Relaxed surfaces of PAsB2 (I-42d)

Miller indices refer to the conventional cell with roughly a = 4.7 Å, c = 9.3 Å. A slab's termination, or an adsorbate's site, needn't be the most stable one. Unless it was free, the lattice is the bulk crystal's, which may come from another functional.

A (110) slab (8 As, 16 B and 8 P atoms), relaxed in r2SCAN:
32
Lattice="5.7008 0 0 -1.8925 5.3775 0 0 0 25.5329" pbc="T T F"
As -1.852 5.335 6.801
P 1.915 2.694 6.899
B 0.236 1.902 7.333
B 2.047 4.553 7.389
P 2.795 0.043 8.636
B 2.798 1.991 8.576
As 4.704 2.723 8.654
B -0.947 4.777 8.69
B 1.914 4.771 10.236
P 5.667 0.026 10.281
As 1.874 2.707 10.29
B -0.061 1.99 10.373
As 2.816 0.025 11.943
P 4.719 2.713 11.947
B -1.01 4.679 11.878
B 2.855 2.09 12.003
B 0.004 2.09 13.53
As 5.666 0.025 13.59
P 1.869 2.713 13.586
B 1.84 4.679 13.655
B 2.789 1.99 15.16
As 4.725 2.707 15.243
P 2.817 0.026 15.252
B -0.936 4.771 15.297
B 1.903 4.777 16.843
P 5.645 0.043 16.897
As 1.854 2.723 16.879
B -0.052 1.991 16.957
B -0.803 4.553 18.144
B 3.087 1.902 18.199
P -0.935 2.694 18.634
As 0.998 5.335 18.732

A (211) slab (12 As, 24 B and 12 P atoms), relaxed in r2SCAN with the first 18 atoms held:
48
Lattice="5.7008 0 0 -0.0117 8.7132 0 0 0 25.8637" pbc="T T F"
B 1.93 1.797 10.79
As 2.839 6.844 11.007
B 0.902 7.49 11.336
As 1.892 3.732 11.515
B 5.657 4.423 11.732
P 0.946 0.62 12.023
B 4.781 1.22 12.203
P 5.689 6.222 12.532
B 3.823 6.775 12.823
As 4.743 3.109 13.04
B 2.807 3.755 13.369
As 3.785 8.711 13.549
B 1.86 0.689 13.765
P 2.839 5.599 14.057
B 0.973 6.198 14.236
P 1.892 2.487 14.565
B 0.026 3.04 14.857
As 0.935 8.088 15.074
As 4.606 5.246 6.905
As 3.926 2.824 7.249
B 2.99 6.171 7.637
P 2.916 8.087 7.815
B 2.147 3.186 8.008
P 1.787 4.978 8.465
B 1.226 8.607 8.462
B 5.642 5.496 8.745
As 0.956 1.841 8.913
B 4.704 2.526 9.247
As 5.65 7.433 9.442
B 3.751 8.169 9.677
P 4.732 4.339 10.006
B 2.88 4.952 10.193
P 3.8 1.251 10.459
B 4.71 0.005 15.431
As 0.027 4.967 15.567
B 3.772 5.669 15.75
P 4.712 1.846 16.11
B 2.863 2.462 16.309
P 3.719 7.465 16.617
B 1.85 8.069 16.918
As 2.884 4.368 17.093
B 0.998 5.016 17.439
B 0.152 2.202 17.617
As 1.949 1.261 17.817
B 4.775 6.636 18.008
P 0.917 6.838 18.148
B 4.365 4.977 18.295
P 0.072 3.798 18.709

A (102) slab (14 As, 28 B and 14 P atoms), relaxed in r2SCAN:
56
Lattice="4.6594 0 0 0 13.1688 0 0 0 23.8778" pbc="T T F"
As 2.383 1.645 6.794
As 2.353 11.501 6.817
P 2.358 4.962 6.877
P 2.329 8.233 6.902
B 1.411 3.358 7.313
B 1.44 6.581 7.338
B 1.337 0.009 7.374
B 1.366 9.814 7.402
As 4.588 3.286 8.634
B 3.37 4.944 8.636
As 4.582 6.592 8.629
B 3.448 8.3 8.584
P 4.589 9.881 8.65
B 3.529 11.517 8.627
B 3.451 1.577 8.679
P 4.593 13.16 8.652
B 1.122 0.053 10.25
P 2.283 1.641 10.274
B 1.208 3.286 10.295
P 2.281 4.936 10.28
As 2.289 8.231 10.293
B 1.04 9.877 10.309
As 2.29 11.52 10.284
B 1.125 6.526 10.352
B 3.359 1.641 11.939
As 4.609 3.288 11.93
B 3.443 4.993 11.874
P 4.607 6.579 11.93
B 3.53 8.225 11.939
P 4.607 9.872 11.948
As 4.609 13.163 11.947
B 3.443 11.458 12.004
B 1.125 9.925 13.526
P 2.283 1.642 13.604
B 1.122 3.229 13.628
As 2.29 4.931 13.593
B 1.04 6.574 13.569
As 2.289 8.22 13.585
P 2.281 11.515 13.598
B 1.208 13.164 13.583
B 3.451 1.706 15.198
P 4.593 3.291 15.226
P 4.589 6.57 15.228
As 4.582 9.859 15.249
B 3.37 11.507 15.242
As 4.588 13.165 15.244
B 3.529 4.934 15.251
B 3.448 8.151 15.293
B 1.337 3.273 16.504
B 1.366 6.637 16.476
B 1.44 9.869 16.54
B 1.411 13.093 16.564
P 2.329 8.218 16.975
P 2.358 11.488 17.001
As 2.383 1.637 17.084
As 2.353 4.95 17.061

A (100) slab (10 As, 20 B and 10 P atoms), relaxed in r2SCAN:
40
Lattice="4.6594 0 0 0 9.3046 0 0 0 25.5286" pbc="T T F"
B 1.583 6.385 7.477
B 2.745 7.655 7.455
As 0.196 2.105 7.924
As 2.12 0.172 8.115
P 2.305 4.753 8.076
P 4.514 7.024 8.133
B 1.255 3.438 9.16
B 3.509 5.769 9.239
B 3.549 1.165 9.295
B 1.019 8.148 9.31
P 2.364 2.341 10.384
As 0.022 4.587 10.411
P 4.626 0.005 10.469
As 2.326 6.967 10.48
B 1.174 1.178 11.487
B 3.415 3.472 11.592
B 3.567 8.142 11.634
B 1.162 5.777 11.681
As 2.33 0.025 12.764
As 0 2.322 12.764
P 2.33 4.63 12.764
P 0 6.946 12.764
B 3.498 5.777 13.847
B 1.245 3.472 13.937
B 1.093 8.142 13.894
B 3.485 1.178 14.042
As 2.334 6.967 15.048
P 0.034 0.005 15.06
P 2.295 2.341 15.145
As 4.638 4.587 15.118
B 1.11 1.165 16.234
B 3.641 8.148 16.218
B 1.151 5.769 16.29
B 3.405 3.438 16.368
As 2.539 0.172 17.414
P 0.145 7.024 17.396
P 2.355 4.753 17.453
As 4.463 2.105 17.604
B 3.077 6.385 18.051
B 1.915 7.655 18.074

A (116) slab (16 As, 32 B and 16 P atoms), relaxed in r2SCAN with the first 26 atoms held:
64
Lattice="6.5895 0 0 0 10.9243 0 0 0 24.0784" pbc="T T F"
B 3.234 3.912 10.123
B 0.061 4.022 10.071
B 5.003 9.374 10.123
B 1.587 9.484 10.071
P 1.647 4.462 11.149
As 4.942 4.462 11.149
P 0 9.925 11.149
As 3.295 9.925 11.149
B 6.529 0.931 11.526
B 3.355 1.041 11.474
B 1.708 6.393 11.526
B 4.881 6.503 11.474
As 1.647 1.481 12.552
P 4.942 1.481 12.552
As 0 6.944 12.552
P 3.295 6.944 12.552
B 5.003 3.412 12.929
B 1.587 3.522 12.877
B 3.234 8.874 12.929
B 0.061 8.984 12.877
P 0 3.963 13.956
As 3.295 3.963 13.956
P 1.647 9.425 13.956
As 4.942 9.425 13.956
B 4.881 0.541 14.28
B 3.355 6.003 14.28
As 1.223 2.455 6.802
As 0.424 7.917 6.802
P 5.352 2.512 6.901
P 2.885 7.974 6.901
B 1.54 4.245 7.577
B 5.062 4.2 7.605
B 0.107 9.707 7.577
B 3.175 9.662 7.605
As 3.298 4.951 8.261
P 0.005 5.056 8.33
As 4.939 10.413 8.261
P 1.642 10.518 8.33
B 4.924 1.558 8.63
B 3.312 7.02 8.63
B 1.662 1.496 8.693
B 6.575 6.958 8.693
P 3.296 1.998 9.688
P 4.941 7.46 9.688
As 6.584 1.981 9.778
As 1.653 7.443 9.778
B 1.707 0.43 14.365
B 6.53 5.892 14.365
P 3.317 0.966 15.365
As 0.014 1.064 15.407
P 4.92 6.429 15.365
As 1.633 6.527 15.407
B 0.065 3.122 15.735
B 1.583 8.585 15.735
B 3.293 2.872 15.765
B 4.944 8.334 15.765
P 1.722 3.495 16.744
B 2.454 5.202 16.687
B 4.167 5.209 16.653
P 6.515 8.957 16.744
B 4.07 10.671 16.653
B 5.783 10.664 16.687
As 4.96 3.423 16.934
As 3.277 8.885 16.934

A (001) slab (12 As, 24 B and 12 P atoms), relaxed in r2SCAN:
48
Lattice="4.6594 0 0 0 9.3189 0 0 0 27.8369" pbc="T T F"
B 3.069 1.823 7.487
B 2.074 3.199 7.521
As 4.379 6.729 7.891
P 2.346 0.161 8.069
As 0.208 2.446 8.126
P 2.546 4.91 8.188
B 3.381 8.14 9.146
B 1.137 5.847 9.208
B 1.214 1.129 9.326
B 3.41 3.483 9.296
P 2.249 7.036 10.369
As 4.608 9.272 10.399
P 2.305 2.312 10.483
As 0.01 4.668 10.471
B 3.473 1.221 11.599
B 1.152 3.406 11.626
B 3.435 5.934 11.555
B 1.121 8.073 11.587
P 4.618 6.994 12.745
P 4.633 2.318 12.762
As 2.298 4.678 12.759
As 2.29 9.312 12.758
B 1.052 1.165 13.918
B 3.546 3.496 13.915
B 1.03 5.824 13.918
B 3.546 8.153 13.921
P 4.633 0.012 15.075
As 2.29 2.336 15.079
P 4.618 4.654 15.092
As 2.298 6.971 15.078
B 3.473 1.109 16.238
B 1.121 3.576 16.25
B 1.152 8.243 16.211
B 3.435 5.714 16.282
P 2.305 0.018 17.354
As 4.608 2.377 17.437
As 0.01 6.981 17.366
P 2.249 4.612 17.468
B 1.214 1.2 18.511
B 3.41 8.165 18.541
B 1.137 5.802 18.629
B 3.381 3.509 18.691
P 2.546 6.739 19.649
As 0.208 9.202 19.711
P 2.346 2.168 19.768
As 4.379 4.92 19.945
B 3.069 0.507 20.349
B 2.074 8.45 20.316

A (100) slab (20 As, 40 B and 20 P atoms), relaxed in r2SCAN:
80
Lattice="9.3046 0 0 0 9.3189 0 0 0 25.5286" pbc="T T F"
B 0.636 1.694 7.525
B 8.68 2.838 7.494
B 2.937 4.14 7.485
B 1.677 5.281 7.52
As 4.882 0.191 7.921
As 6.767 6.811 7.917
P 9.288 0.027 8.091
As 6.843 2.147 8.12
P 2.356 2.402 8.107
P 9.268 4.579 8.112
As 4.774 4.834 8.107
P 2.328 6.943 8.096
B 1.16 8.15 9.121
B 3.577 1.256 9.174
B 8.054 5.737 9.175
B 5.825 8.156 9.25
B 8.126 1.036 9.332
B 1.167 3.497 9.327
B 5.808 3.496 9.33
B 3.51 5.95 9.329
P 4.646 2.339 10.425
P 6.978 4.651 10.412
P 4.673 7.043 10.433
As 9.269 6.993 10.371
As 2.362 9.314 10.355
P 6.964 9.266 10.449
As 9.281 2.308 10.514
As 2.357 4.68 10.525
B 5.805 1.151 11.501
B 5.826 5.839 11.493
B 3.498 3.392 11.639
B 8.126 3.591 11.607
B 3.498 8.096 11.578
B 8.14 8.219 11.61
B 1.195 1.142 11.672
B 1.134 5.846 11.684
P 2.326 7.021 12.742
P 0.024 0 12.764
As 4.64 0 12.764
P 2.326 2.298 12.787
As 6.973 2.333 12.756
As 4.676 4.659 12.764
P 9.285 4.659 12.764
As 6.973 6.986 12.773
B 1.134 3.473 13.844
B 8.14 1.1 13.919
B 8.126 5.728 13.921
B 3.498 5.927 13.89
B 1.195 8.177 13.857
B 3.498 1.223 13.951
B 5.826 3.48 14.036
B 5.805 8.168 14.027
As 2.357 4.639 15.004
As 9.281 7.011 15.015
P 6.964 0.053 15.079
P 4.673 2.275 15.096
P 6.978 4.668 15.116
P 4.646 6.98 15.104
As 2.362 0.004 15.174
As 9.269 2.326 15.157
B 3.51 3.369 16.2
B 1.167 5.822 16.201
B 5.808 5.823 16.199
B 8.126 8.283 16.197
B 5.825 1.163 16.279
B 1.16 1.169 16.408
B 8.054 3.582 16.354
B 3.577 8.063 16.355
P 2.328 2.376 17.433
As 4.774 4.485 17.422
P 9.268 4.74 17.417
P 2.356 6.917 17.422
As 6.843 7.172 17.408
P 9.288 9.292 17.438
As 6.767 2.508 17.611
As 4.882 9.128 17.607
B 1.677 4.038 18.009
B 2.937 5.179 18.043
B 8.68 6.481 18.035
B 0.636 7.625 18.004

A (101) slab (12 As, 24 B and 12 P atoms), relaxed in r2SCAN with the first 20 atoms held:
48
Lattice="5.7008 0 0 -1.8925 8.5052 0 0 0 26.8995" pbc="T T F"
B 0.978 0.932 11.106
B 2.883 5.185 11.106
As 4.743 0.429 11.627
As 0.946 4.682 11.627
B 3.759 2.146 12.225
B -0.038 6.399 12.225
P 1.892 1.705 12.669
P 3.797 5.958 12.669
B 0.908 3.328 13.189
B 2.812 7.581 13.189
P 4.743 2.982 13.71
P 0.946 7.234 13.71
B 1.925 0.415 14.154
B 3.829 4.667 14.154
As 5.689 0.005 14.752
As 1.892 4.258 14.752
B 4.775 1.785 15.273
B 0.978 6.037 15.273
As 2.839 1.282 15.793
As -0.958 5.534 15.793
As -0.939 7.993 7.294
B 1.041 7.846 7.707
B 1.457 6.279 8.226
B 0.093 0.999 8.285
P 3.881 0.831 8.449
P -0.021 5.135 8.414
B -1.06 6.715 8.996
B 2.88 2.277 9.197
P 0.998 2.167 9.493
P 2.834 6.373 9.543
B 0.092 3.872 9.934
B 1.907 8.028 10.054
As 3.847 3.427 10.529
As -0.058 7.652 10.582
B 1.851 3.012 16.42
B 3.75 7.235 16.36
P 1.89 6.8 16.817
P -0.033 2.579 16.86
B 0.974 8.429 17.332
B 4.677 4.188 17.42
P -0.872 8.101 17.849
P 2.806 3.898 17.873
B -0.181 1.057 18.045
B 1.878 5.554 18.334
As 3.893 0.575 19.085
As -0.036 5.032 19.085
B -1.199 6.677 19.053
As 2.718 6.765 19.911
